Relaxed crystal structures

La2O2Te (P-3m1), relaxed in HSE06:
{"group": "P-3m1", "cell": {"a": 4.141, "c": 7.553}, "sites": [["La", "2d", "1/3", "2/3", 0.3025], ["O", "2d", "1/3", "2/3", 0.6165], ["Te", "1a", 0, 0, 0]]}

LaAcO2Te (Cmcm), relaxed in HSE06:
{"group": "Cmcm", "cell": {"a": 6.939, "b": 13.858, "c": 5.861}, "sites": [["La", "4c", 0, 0.0563, 0.25], ["Ac", "4c", 0, 0.5799, 0.25], ["O", "8e", 0.2647, 0, 0], ["Te", "4c", 0, 0.1863, 0.75]]}

LaAcO2Te (Cmcm), relaxed in HSE06:
{"group": "Cmcm", "cell": {"a": 5.916, "b": 13.407, "c": 5.91}, "sites": [["La", "4c", 0, 0.086, 0.25], ["Ac", "4c", 0, 0.4036, 0.25], ["O", "8e", 0.245, 0, 0], ["Te", "4c", 0, 0.2507, 0.75]]}

LaAc3O4Te2 (C2/m), relaxed in HSE06:
{"group": "C2/m", "cell": {"a": 11.905, "b": 11.909, "c": 7.388, "beta": 113.74}, "sites": [["La", "4i", 0.9189, 0, 0.1729], ["Ac", "4i", 0.4209, 0, 0.1861], ["Ac", "8j", 0.1719, 0.2494, 0.1874], ["O", "4g", 0, 0.1217, 0], ["O", "4g", 0, 0.3743, 0], ["O", "8j", 0.2472, 0.1236, 0.9974], ["Te", "4i", 0.2474, 0, 0.5002], ["Te", "4h", 0, 0.2474, 0.5]]}

LaAc3O6 (P-3m1), relaxed in HSE06:
{"group": "P-3m1", "cell": {"a": 8.078, "c": 6.281}, "sites": [["La", "2d", "1/3", "2/3", 0.7418], ["Ac", "6i", 0.1677, 0.8323, 0.2431], ["O", "2d", "1/3", "2/3", 0.3599], ["O", "6i", 0.1701, 0.8299, 0.6455], ["O", "1a", 0, 0, 0], ["O", "3e", 0.5, 0, 0]]}

CsLaTh2O6 (P21/m), relaxed in HSE06:
{"group": "P2_1/m", "cell": {"a": 6.757, "b": 3.884, "c": 13.257, "beta": 89.93}, "sites": [["Cs", "2e", 0.2517, 0.25, 0.5006], ["Th", "2e", 0.2505, 0.25, -0.0018], ["La", "2e", 0.5792, 0.25, 0.2426], ["Th", "2e", 0.085, 0.75, 0.2434], ["O", "2e", 0.5829, 0.25, 0.0611], ["O", "2e", 0.0834, 0.75, 0.0623], ["O", "2e", 0.2436, 0.25, 0.1813], ["O", "2e", 0.7568, 0.75, 0.1872], ["O", "2e", 0.9414, 0.25, 0.3313], ["O", "2e", 0.3906, 0.75, 0.3315]]}

CsLa2PaO6 (P-3m1), relaxed in HSE06:
{"group": "P-3m1", "cell": {"a": 3.871, "c": 13.109}, "sites": [["Cs", "1b", 0, 0, 0.5], ["Pa", "1a", 0, 0, 0], ["La", "2d", "1/3", "2/3", 0.2417], ["O", "2d", "1/3", "2/3", 0.0484], ["O", "2c", 0, 0, 0.1646], ["O", "2d", "1/3", "2/3", 0.6725]]}

CsLaTh2O6 (P-3m1), relaxed in HSE06:
{"group": "P-3m1", "cell": {"a": 3.902, "c": 13.26}, "sites": [["Cs", "1b", 0, 0, 0.5], ["La", "1a", 0, 0, 0], ["Th", "2d", "1/3", "2/3", 0.2429], ["O", "2d", "1/3", "2/3", 0.0753], ["O", "2c", 0, 0, 0.1992], ["O", "2d", "1/3", "2/3", 0.6683]]}

CsLaTh2O6 (C2/m), relaxed in HSE06:
{"group": "C2/m", "cell": {"a": 13.494, "b": 7.786, "c": 13.277, "beta": 89.96}, "sites": [["Cs", "2c", 0, 0, 0.5], ["Cs", "2d", 0, 0.5, 0.5], ["Cs", "4f", 0.25, 0.25, 0.5], ["Th", "2a", 0, 0, 0], ["Th", "2b", 0, 0.5, 0], ["La", "4e", 0.25, 0.25, 0], ["La", "4i", 0.1661, 0, 0.2407], ["Th", "4i", 0.6653, 0, 0.2419], ["Th", "8j", 0.4168, 0.2488, 0.2438], ["O", "4i", 0.1607, 0, 0.0655], ["O", "4i", 0.6607, 0, 0.0695], ["O", "8j", 0.4219, 0.2484, 0.0691], ["O", "4i", 0.9941, 0, 0.191], ["O", "4i", 0.4986, 0, 0.1879], ["O", "8j", 0.253, 0.2574, 0.1941], ["O", "4i", 0.3429, 0, 0.3311], ["O", "4i", 0.8345, 0, 0.3346], ["O", "8j", 0.0779, 0.2637, 0.3296]]}

CsLaTh2O6 (P63/mmc), relaxed in HSE06:
{"group": "P6_3/mmc", "cell": {"a": 3.901, "c": 26.497}, "sites": [["Cs", "2b", 0, 0, 0.25], ["La", "2a", 0, 0, 0], ["Th", "4f", "1/3", "2/3", 0.1216], ["O", "4f", "1/3", "2/3", 0.0377], ["O", "4e", 0, 0, 0.0997], ["O", "4f", "1/3", "2/3", 0.666]]}
